Relaxed crystal structures

Sr2NiTaO6 (R-3), relaxed in r2SCAN:
{"group": "R-3", "cell": {"a": 5.544, "c": 27.128}, "sites": [["Sr", "6c", 0, 0, 0.1246], ["Sr", "6c", 0, 0, 0.375], ["Ni", "3a", 0, 0, 0], ["Ni", "3b", 0, 0, 0.5], ["Ta", "6c", 0, 0, 0.2499], ["O", "18f", 0.3372, 0.1957, 0.0435], ["O", "18f", 0.5192, 0.5275, 0.127]]}

Sr4Ni3O9 (P-6), relaxed in r2SCAN:
{"group": "P-6", "cell": {"a": 5.561, "c": 7.79}, "sites": [["Sr", "1e", "2/3", "1/3", 0], ["Sr", "1f", "2/3", "1/3", 0.5], ["Sr", "2h", "1/3", "2/3", 0.2697], ["Ni", "1a", 0, 0, 0], ["Ni", "2g", 0, 0, 0.341], ["O", "6l", 0.298, 0.1978, 0.2008], ["O", "3k", 0.1105, 0.2991, 0.5]]}

NiTaO4 (P2), relaxed in r2SCAN:
{"group": "P2", "cell": {"a": 4.511, "b": 5.508, "c": 4.973, "beta": 88.69}, "sites": [["Ni", "1c", 0.5, 0.66, 0], ["Ni", "1d", 0.5, 0.364, 0.5], ["Ta", "1a", 0, 0.1911, 0], ["Ta", "1b", 0, 0.8323, 0.5], ["O", "2e", 0.2433, 0.128, 0.666], ["O", "2e", 0.2162, 0.9007, 0.1681], ["O", "2e", 0.2746, 0.3906, 0.1886], ["O", "2e", 0.2716, 0.6094, 0.6619]]}

SrNi3O6 (P2/m), relaxed in r2SCAN:
{"group": "P2/m", "cell": {"a": 4.952, "b": 8.541, "c": 6.076, "beta": 106.08}, "sites": [["Sr", "2l", 0.5, 0.2091, 0.5], ["Ni", "2i", 0, 0.1638, 0], ["Ni", "1b", 0, 0.5, 0], ["Ni", "1d", 0.5, 0, 0], ["Ni", "2j", 0.5, 0.3367, 0], ["O", "2m", 0.2596, 0, 0.192], ["O", "4o", 0.2316, 0.3443, 0.1631], ["O", "2n", 0.7224, 0.5, 0.1655], ["O", "4o", 0.7055, 0.169, 0.1679]]}

SrNi3O6 (Cmcm), relaxed in r2SCAN:
{"group": "Cmcm", "cell": {"a": 8.496, "b": 4.933, "c": 11.602}, "sites": [["Sr", "4c", 0, 0.3128, 0.25], ["Ni", "4a", 0, 0, 0], ["Ni", "8e", 0.3324, 0, 0], ["O", "8f", 0, 0.6457, 0.0856], ["O", "16h", 0.1762, 0.1777, 0.086]]}

SrNi3O6 (C2/m), relaxed in r2SCAN:
{"group": "C2/m", "cell": {"a": 5.033, "b": 8.302, "c": 5.977, "beta": 105.47}, "sites": [["Sr", "2c", 0, 0, 0.5], ["Ni", "2b", 0, 0.5, 0], ["Ni", "4g", 0, 0.169, 0], ["O", "4i", 0.222, 0, 0.1627], ["O", "8j", 0.2016, 0.3345, 0.1785]]}
